Relaxed crystal structures

CsInBr3 (P21/c), relaxed in r2SCAN+rVV10:
{"group": "P2_1/n", "cell": {"a": 8.074, "b": 8.013, "c": 11.409, "beta": 90.05}, "sites": [["Cs", "4e", 0.9955, 0.0252, 0.2503], ["In", "2c", 0, 0.5, 0], ["In", "2b", 0.5, 0, 0], ["Br", "4e", 0.0397, 0.5035, 0.2348], ["Br", "4e", 0.74, 0.291, 0.0227], ["Br", "4e", 0.2066, 0.2367, 0.9824]]}

Cs3NaBr2 (P-3m1), relaxed in r2SCAN+rVV10:
{"group": "P-3m1", "cell": {"a": 5.061, "c": 15.369}, "sites": [["Na", "1a", 0, 0, 0], ["Cs", "2d", "1/3", "2/3", 0.2227], ["Br", "2d", "2/3", "1/3", 0.3618], ["Cs", "1b", 0, 0, 0.5]]}

Cs4NaBr3 (Im-3m), relaxed in r2SCAN+rVV10:
{"group": "Im-3m", "cell": {"a": 8.829}, "sites": [["Na", "2a", 0, 0, 0], ["Br", "6b", 0, 0.5, 0.5], ["Cs", "8c", 0.25, 0.25, 0.25]]}

CsBiBr6 (R-3), relaxed in r2SCAN+rVV10:
{"group": "R-3", "cell": {"a": 10.173, "c": 9.205}, "sites": [["Bi", "3a", 0, 0, 0], ["Cs", "3b", 0, 0, 0.5], ["Br", "18f", 0.1776, 0.2366, 0.1734]]}

Cs3Zr2Br9 (R3m), relaxed in r2SCAN+rVV10:
{"group": "R3m", "cell": {"a": 7.721, "c": 27.748}, "sites": [["Cs", "3a", 0, 0, 0], ["Cs", "3a", 0, 0, 0.2366], ["Cs", "3a", 0, 0, 0.7845], ["Zr", "3a", 0, 0, 0.3976], ["Zr", "3a", 0, 0, 0.5074], ["Br", "9b", 0.1648, 0.8352, 0.3447], ["Br", "9b", 0.8286, 0.1714, 0.4522], ["Br", "9b", 0.1668, 0.8332, 0.5585]]}

CsScBr3 (P63/mmc), relaxed in r2SCAN+rVV10:
{"group": "P6_3/mmc", "cell": {"a": 7.749, "c": 12.363}, "sites": [["Cs", "2a", 0, 0, 0], ["Cs", "2c", "1/3", "2/3", 0.25], ["Sc", "4f", "1/3", "2/3", 0.6307], ["Br", "6g", 0.5, 0, 0], ["Br", "6h", 0.1644, 0.3288, 0.75]]}

Cs4Zr3Br12 (R-3m), relaxed in r2SCAN+rVV10:
{"group": "R-3m", "cell": {"a": 7.798, "c": 36.448}, "sites": [["Cs", "6c", 0, 0, 0.1218], ["Cs", "6c", 0, 0, 0.2952], ["Zr", "3b", 0, 0, 0.5], ["Zr", "6c", 0, 0, 0.4191], ["Br", "18h", 0.1739, 0.8261, 0.4598], ["Br", "18h", 0.8378, 0.1622, 0.3782]]}

Cs2NiBr6 (Fm-3m), relaxed in r2SCAN:
{"group": "Fm-3m", "cell": {"a": 10.676}, "sites": [["Cs", "8c", 0.25, 0.25, 0.25], ["Ni", "4a", 0, 0, 0], ["Br", "24e", 0.2256, 0, 0]]}

Cs2NiBr6 (P63mc), no spin, relaxed in r2SCAN+rVV10:
{"group": "P6_3mc", "cell": {"a": 7.39, "c": 11.987}, "sites": [["Cs", "2a", 0, 0, 0], ["Cs", "2b", "1/3", "2/3", 0.2524], ["Ni", "2b", "1/3", "2/3", 0.6304], ["Br", "6c", 0.1789, 0.8211, 0.7451], ["Br", "6c", 0.4855, 0.5145, 0.5137]]}

CsYBr3 (P63/mmc), relaxed in r2SCAN+rVV10:
{"group": "P6_3/mmc", "cell": {"a": 8.003, "c": 12.839}, "sites": [["Cs", "2a", 0, 0, 0], ["Cs", "2c", "1/3", "2/3", 0.25], ["Y", "4f", "1/3", "2/3", 0.6273], ["Br", "6g", 0.5, 0, 0], ["Br", "6h", 0.161, 0.322, 0.75]]}

CsInBr3 (P-3m1), relaxed in r2SCAN+rVV10:
{"group": "P-3m1", "cell": {"a": 7.819, "c": 7.895}, "sites": [["Cs", "2d", "1/3", "2/3", 0.1871], ["In", "2c", 0, 0, 0.3277], ["Br", "6i", 0.1761, 0.8239, 0.7917]]}

CsInBr3 (P-3m1), relaxed in r2SCAN+rVV10:
{"group": "P-3m1", "cell": {"a": 7.667, "c": 7.787}, "sites": [["Cs", "2d", "1/3", "2/3", 0.1848], ["In", "1a", 0, 0, 0], ["In", "1b", 0, 0, 0.5], ["Br", "6i", 0.1667, 0.8333, 0.8018]]}
